Relaxed surfaces of Cs2Cu2SnSe2S2 (Ima2)

Miller indices refer to the conventional cell with roughly a = 14.3 Å, b = 5.7 Å, c = 11.8 Å. A slab's termination, or an adsorbate's site, needn't be the most stable one. Unless it was free, the lattice is the bulk crystal's, which may come from another functional.

A (211) slab (12 Cs, 12 Cu, 12 S, 12 Se and 6 Sn atoms), relaxed in r2SCAN+rVV10 with the first 20 atoms held:
54
Lattice="9.7209 0 0 4.1576 11.8976 0 0 0 29.3757" pbc="T T F"
Se 7.445 5.302 12.354
S 3.616 6.181 12.858
Cs 9.909 7.729 13.232
Cu 8.464 0.942 13.54
Cu 5.683 6.891 13.54
S 6.538 9.014 13.523
Se 12.26 10.258 14.027
Se 1.282 0.985 14.308
Cs 8.93 11.604 14.289
Sn 7.75 4.48 14.732
Sn 4.968 10.429 14.732
S 7.296 2.119 15.118
Cs 3.737 3.392 15.163
S 10.077 4.656 15.427
Cu 9.623 2.294 15.813
Cu 6.842 8.243 15.813
Se 6.097 5.941 15.981
Cs 2.74 7.231 16.175
Se 9.1 8.78 16.518
S 5.271 9.658 17.022
Se 5.524 1.787 8.273
Cs 8.167 4.065 8.865
S 4.896 5.626 9.188
Cu 4.79 3.54 9.748
Se 10.638 6.795 9.851
Se 3.752 9.427 10.025
Cs 7.211 8.082 10.084
Cu 11.073 9.201 10.26
Sn 6.072 0.91 10.541
Sn 3.367 6.936 10.522
Cs 2.029 0.001 10.78
S 9.492 10.525 10.957
S 8.39 1.182 11.262
Cu 12.521 10.798 11.71
Se 4.44 2.41 11.897
Cu 5.155 4.712 11.945
Cs 10.796 3.806 12.072
Cu 7.378 10.417 17.375
Cs 11.584 11.185 17.441
S 4.054 0.612 17.597
Cu 9.834 4.37 17.64
Se 9.805 1.878 18.212
Cs 6.536 3.094 18.649
Se 3.282 4.48 18.57
Sn 2.517 2.079 18.915
Sn 9.418 8.001 18.952
Cu 11.274 5.863 19.199
S 8.995 5.599 19.295
Cs 5.543 7.034 19.383
S 11.792 8.129 19.441
Cu 7.962 11.439 19.625
Se 8.022 9.36 20.557
Cs 4.566 10.869 20.563
S 2.998 1.166 21.036

A (001) slab (8 Cs, 8 Cu, 8 S, 8 Se and 4 Sn atoms), relaxed in r2SCAN+rVV10 with the first 16 atoms held:
36
Lattice="5.6719 0 0 0 14.3346 0 0 0 27.6816" pbc="T T F"
Cs 4.387 3.584 12.46
Cs 1.285 10.751 12.46
S 1.539 1.373 12.575
S 1.539 5.795 12.575
S 4.133 8.54 12.575
S 4.133 12.962 12.575
Cu 0 0 13.569
Cu 0 7.167 13.569
Cu 2.836 0 14.113
Cu 2.836 7.167 14.113
Se 4.341 1.44 15.355
Cs 1.521 3.584 15.44
Se 4.341 5.727 15.355
Se 1.331 8.608 15.355
Cs 4.151 10.751 15.44
Se 1.331 12.894 15.355
Cs 1.281 3.584 9.244
Cs 4.391 10.751 9.244
Cu 0 0 9.502
Se 4.087 1.56 9.455
Se 4.087 5.607 9.455
Cu 0 7.167 9.502
Se 1.584 8.727 9.455
Se 1.584 12.775 9.455
Sn 2.836 0 11.043
Sn 2.836 7.167 11.043
Sn 0 0 16.963
Sn 0 7.167 16.963
Cu 2.836 0 18.375
S 1.299 1.468 18.395
S 1.299 5.7 18.395
Cu 2.836 7.167 18.375
S 4.373 8.635 18.395
S 4.373 12.867 18.395
Cs 4.165 3.584 18.668
Cs 1.507 10.751 18.668

A (011) slab (12 Cs, 12 Cu, 12 S, 12 Se and 6 Sn atoms), relaxed in r2SCAN+rVV10 with the first 18 atoms held:
54
Lattice="9.7209 0 0 -0.8482 9.6838 0 0 0 30.6539" pbc="T T F"
Cs 4.945 0.092 13.306
Se 1.133 3.369 13.441
Se 7.693 6.265 13.441
Cu 0.718 0.784 13.87
Cu 5.155 5.626 13.87
Cs 1.462 6.901 14.55
S 8.373 0.56 14.829
S 5.112 3.548 14.829
Sn 2.785 3.04 15.335
Sn 7.222 7.882 15.335
Se 2.481 0.575 15.841
Se 4.793 7.363 15.841
Cs 8.494 3.965 16.05
Cu 0.223 0.243 16.663
Cu 4.659 5.085 16.663
S 2.331 4.576 17.168
S 8.792 7.564 17.168
Cs 5.842 1.071 17.348
Cs 6.879 2.203 7.876
Se 2.88 4.994 8.282
Se -0.56 8.146 8.282
Cs 2.967 8.543 9.255
Cu 2.178 2.999 9.479
Cu 7.234 7.273 9.479
S 0.098 2.399 9.603
S 6.818 5.149 9.603
Sn 9.678 0.053 10.186
Sn 4.493 4.803 10.186
Se 4.197 2.274 10.649
Se 6.336 9.221 10.649
Cs 0.405 5.747 10.806
Cu 2.091 1.906 11.78
Cu 6.153 7.091 11.78
S 3.974 6.325 12.029
S 0.669 9.353 12.029
Cs 7.482 2.861 12.243
Cs 2.441 7.968 18.499
Se 9.232 1.545 18.594
Se 6.018 4.49 18.594
Cu 3.65 3.647 18.759
Cu 7.751 8.796 18.759
Cs -0.128 5.165 19.77
S 3.558 1.739 19.965
S 5.858 8.538 19.965
Sn 1.181 1.185 20.487
Sn 5.514 6.122 20.487
Cu 2.741 3.543 21.151
Cu 7.727 7.882 21.151
Se 3.147 5.79 21.321
Se 0.208 8.482 21.321
Cs 7.059 2.4 21.486
S 0.824 2.806 22.187
S 7.16 5.907 22.187
Cs 3.383 8.997 22.711

A (100) slab (8 Cs, 8 Cu, 8 S, 8 Se and 4 Sn atoms), relaxed in r2SCAN+rVV10 with the first 12 atoms held:
36
Lattice="5.6719 0 0 0 11.8462 0 0 0 30.7146" pbc="T T F"
S 4.133 4.38 13.146
S 4.375 10.303 13.146
Se 1.331 1.6 13.214
Se 1.505 7.523 13.214
Cs 4.151 1.514 15.357
Cs 1.285 4.494 15.357
Cs 4.357 7.438 15.357
Cs 1.551 10.417 15.357
Se 1.331 1.6 17.501
Se 1.505 7.523 17.501
S 4.133 4.38 17.568
S 4.375 10.303 17.568
Cs 4.546 4.301 8.581
Cs 3.962 10.224 8.581
Se 4.196 1.373 10.242
Se 4.312 7.296 10.242
S 1.62 4.236 10.464
S 1.216 10.159 10.464
Sn 0.019 0.009 11.73
Sn 2.817 5.932 11.73
Cu 3.032 2.766 11.801
Cu 5.476 8.689 11.801
Cu 0.144 3.472 12.014
Cu 2.692 9.395 12.014
Cu 2.737 2.933 18.89
Cu 0.099 8.856 18.89
Sn 5.592 0.042 18.952
Cu 0.052 3.502 18.972
Sn 2.915 5.965 18.952
Cu 2.784 9.425 18.972
Se 4.378 1.788 20.344
S 1.562 4.489 20.344
Se 4.13 7.711 20.344
S 1.274 10.412 20.344
Cs 1.588 1.538 22.14
Cs 1.248 7.462 22.14
